Relaxed surfaces of GeW3 (P4/nmm)

Miller indices refer to the conventional cell with roughly a = 3.2 Å, c = 12.2 Å. A slab's termination, or an adsorbate's site, needn't be the most stable one. Unless it was free, the lattice is the bulk crystal's, which may come from another functional.

A (001) slab (2 Ge and 6 W atoms), relaxed in r2SCAN:
8
Lattice="3.2106 0 0 0 3.2106 0 0 0 25.2192" pbc="T T F"
Ge 2.408 2.408 7.353
W 0.803 0.803 8.747
W 2.408 2.408 10.237
W 0.803 0.803 11.854
W 2.408 2.408 13.365
W 0.803 0.803 14.982
W 2.408 2.408 16.472
Ge 0.803 0.803 17.866
